Relaxed structures from a DFT study of the aqueous cleavage of the Si-Ge bond of Si(GeH3)2F-GeH3 (a cluster model of SiGe) by F⁻; 3 further explicit waters

They can include metastable forms and fragments. Learned potentials proposed many of the starting structures.

The reactants' complex (2 F, 3 Ge, 15 H, 3 O and 1 Si atoms, charge -1, singlet), relaxed in B3LYP-D4 in a continuum of water:
24
pbc="F F F"
F 1.042 2.35 2.32
Si 0.84 1.39 0.958
Ge 1.175 -0.813 1.836
Ge -1.398 1.91 0.289
Ge 2.566 2.16 -0.512
F -1.08 -2.07 -1.211
O -0.569 -4.069 0.353
O -3.359 -0.969 -1.787
O 0.562 -0.11 -1.245
H 2.036 -1.687 0.904
H 1.893 -0.719 3.202
H -0.169 -1.537 2.067
H -1.476 2.299 -1.201
H -2.338 0.708 0.521
H -1.944 3.095 1.12
H 3.623 1.062 -0.756
H 3.287 3.385 0.098
H 1.991 2.58 -1.88
H -0.226 -3.667 1.165
H -0.764 -3.291 -0.242
H -2.487 -1.398 -1.557
H -3.383 -0.173 -1.236
H -0.085 -0.88 -1.224
H 0.265 0.443 -1.982

The products' complex (2 F, 3 Ge, 15 H, 3 O and 1 Si atoms, charge -1, singlet), relaxed in B3LYP-D4 in a continuum of water:
24
pbc="F F F"
F 1.07 0.287 1.739
Si 0.89 -0.829 0.349
Ge 1.528 0.982 -1.1
Ge 2.539 -2.234 1.39
Ge -2.721 -0.353 -2.378
F 0.691 -1.927 -0.998
O -2.331 1.252 1.199
O -0.736 -1.015 0.795
O -0.033 2.752 1.992
H 2.95 1.499 -0.753
H 1.56 0.63 -2.609
H 0.601 2.216 -0.96
H 3.921 -1.534 1.46
H 2.784 -3.593 0.686
H 2.171 -2.564 2.861
H -1.41 0.434 -2.231
H -3.895 0.491 -1.854
H -2.633 -1.662 -1.572
H -1.647 1.893 1.483
H -1.218 -1.603 0.194
H -2.957 -0.69 -3.862
H -1.812 0.432 1.046
H 0.429 1.888 1.914
H 0.258 3.247 1.21

An intermediate (2 F, 3 Ge, 15 H, 3 O and 1 Si atoms, charge -1, singlet), relaxed in B3LYP-D4 in a continuum of water:
24
pbc="F F F"
F 0.575 0.41 0.228
Si -1.23 0.947 -0.315
Ge -1.417 1.848 1.896
Ge -1.599 -1.395 -0.663
Ge -0.128 2.232 -2.009
F -2.84 1.418 -0.801
O 2.924 -2.631 0.709
O 2.239 -0.913 -1.43
O 1.025 -1.262 2.293
H -0.19 2.714 2.27
H -1.497 0.729 2.963
H -2.673 2.734 2.089
H -1.377 -2.207 0.637
H -3.028 -1.726 -1.16
H -0.616 -1.979 -1.708
H -1.08 3.204 -2.75
H 1.024 3.085 -1.424
H 0.51 1.327 -3.09
H 2.761 -2.105 -0.105
H 2.289 -2.24 1.348
H 1.651 -1.382 -2.041
H 0.83 -0.618 1.573
H 1.625 -0.39 -0.864
H 0.221 -1.8 2.351

An intermediate (2 F, 3 Ge, 15 H, 3 O and 1 Si atoms, charge -1, singlet), relaxed in B3LYP-D4 in a continuum of water:
24
pbc="F F F"
F 2.988 0.814 1.513
Si 1.814 1.188 0.42
Ge 1.907 -0.511 -1.26
Ge -0.107 1.783 1.711
Ge -0.17 -2.329 1.668
F 2.475 2.555 -0.196
O -2.04 0.267 -2.057
O -0.059 2.056 -1.418
O -2.935 -1.164 0.097
H 0.554 -1.223 -1.406
H 2.281 0.128 -2.614
H 2.984 -1.558 -0.903
H -0.303 3.313 1.643
H 0.092 1.385 3.188
H -1.374 1.098 1.18
H 0.152 -2.7 3.195
H 0.911 -1.145 1.604
H 0.832 -3.424 1.064
H -2.345 -0.274 -1.284
H -1.658 -0.378 -2.672
H -0.765 1.401 -1.647
H -2.167 -1.569 0.589
H 0.413 2.212 -2.249
H -3.48 -1.922 -0.168

An intermediate (2 F, 3 Ge, 15 H, 3 O and 1 Si atoms, charge -1, singlet), relaxed in B3LYP-D4 in a continuum of water:
24
pbc="F F F"
F -1.562 3.035 -1.658
Si -0.952 1.469 -1.401
Ge 0.142 1.958 0.672
Ge -3.061 0.352 -1.617
Ge 2.524 -1.416 2.075
F 0.009 1.546 -2.737
O 2.489 -0.653 -1.219
O -0.928 -1.985 0.759
O -0.166 -0.449 -1.298
H -0.216 0.915 1.751
H 1.676 1.933 0.499
H -0.249 3.352 1.213
H -3.328 -0.551 -0.393
H -3.081 -0.554 -2.867
H -4.237 1.347 -1.731
H 1.055 -1.851 2.579
H 3.264 -2.506 2.987
H 2.649 -0.24 3.154
H 2.899 0.223 -1.291
H 2.608 -0.902 -0.258
H -1.699 -1.583 1.189
H -0.462 -1.01 -0.525
H -0.21 -1.925 1.425
H 0.836 -0.503 -1.308

A reactant or product on its own (1 F, 3 Ge, 9 H and 1 Si atoms, singlet), relaxed in B3LYP-D4 in a continuum of water:
14
pbc="F F F"
F 1.258 -1.855 0.29
Si 0.337 -0.497 0.077
Ge -1.659 -1.155 -1.074
Ge 1.637 1.043 -1.218
Ge -0.161 0.382 2.25
H -2.475 -2.159 -0.235
H -1.324 -1.802 -2.434
H -2.522 0.098 -1.321
H 2.942 1.413 -0.484
H 1.994 0.439 -2.591
H 0.812 2.326 -1.44
H 1.132 0.722 3.018
H -0.99 1.671 2.082
H -0.981 -0.627 3.08
